Relaxed structures from a DFT study of the aqueous cleavage of the Ge-S bond of GeH2(OH)-SGeH3 (a cluster model of GeS2) by OH⁻; 3 further explicit waters

They can include metastable forms and fragments. Learned potentials proposed many of the starting structures.

The reactants' complex (2 Ge, 13 H, 5 O and 1 S atoms, charge -1, singlet), relaxed in B3LYP-D4 in a continuum of water:
21
pbc="F F F"
O 0.79 0.88 0.096
Ge 0.222 1.587 -1.411
S -1.96 1.049 -1.768
Ge -1.792 -1.198 -1.823
O 1.643 -1.584 -0.077
O 0.045 -2.172 2.16
O -1.036 0.413 1.915
O 2.263 2.364 1.697
H 1.241 -1.952 -0.878
H 0.216 3.131 -1.367
H 1.031 1.035 -2.607
H -0.466 -1.579 -2.506
H -3 -1.69 -2.639
H -1.841 -1.763 -0.394
H 1.324 -0.621 -0.051
H 0.638 -2.09 1.379
H -0.421 -1.305 2.164
H -0.358 0.628 1.194
H -1.887 0.397 1.451
H 1.655 2.658 2.391
H 1.693 1.813 1.075

The products' complex (2 Ge, 13 H, 5 O and 1 S atoms, charge -1, singlet), relaxed in B3LYP-D4 in a continuum of water:
21
pbc="F F F"
O -1.145 0.512 -0.919
Ge -1.994 0.852 0.646
S 1.072 -1.684 -0.392
Ge 1.997 -0.482 1.21
O 2.287 0.381 -2.621
O 0.384 2.414 -2.129
O -1.304 -2.677 1.506
O -3.027 -0.574 1.029
H -0.449 -0.193 -0.793
H -0.947 1.043 1.751
H -2.945 2.013 0.361
H 1.903 1.037 0.916
H 1.311 -0.729 2.578
H 3.5 -0.824 1.383
H 1.95 -0.291 -1.986
H -0.076 2.704 -2.931
H 1.668 1.135 -2.508
H -0.942 -2.657 2.406
H -0.543 -2.408 0.927
H -2.461 -1.352 1.258
H -0.239 1.781 -1.691

An intermediate (2 Ge, 13 H, 5 O and 1 S atoms, charge -1, singlet), relaxed in B3LYP-D4 in a continuum of water:
21
pbc="F F F"
O 0.322 1.086 -0.439
Ge -1.019 0.041 -1.175
S 0.681 -0.413 -3.11
Ge 2.059 -1.81 -2.092
O -2.156 0.402 0.326
O -0.386 3.208 1.146
O 1.304 -0.261 1.817
O -1.351 -0.675 2.631
H 1.02 1.179 -1.111
H -1.886 0.728 -2.24
H -1.004 -1.459 -0.862
H 3.175 -1.069 -1.313
H 2.744 -2.741 -3.12
H 1.285 -2.689 -1.078
H -2.313 1.352 0.443
H -0.506 2.807 2.019
H -0.122 2.454 0.566
H 1.061 0.225 0.999
H 0.427 -0.487 2.199
H -1.688 -0.283 1.774
H -1.647 -1.597 2.619
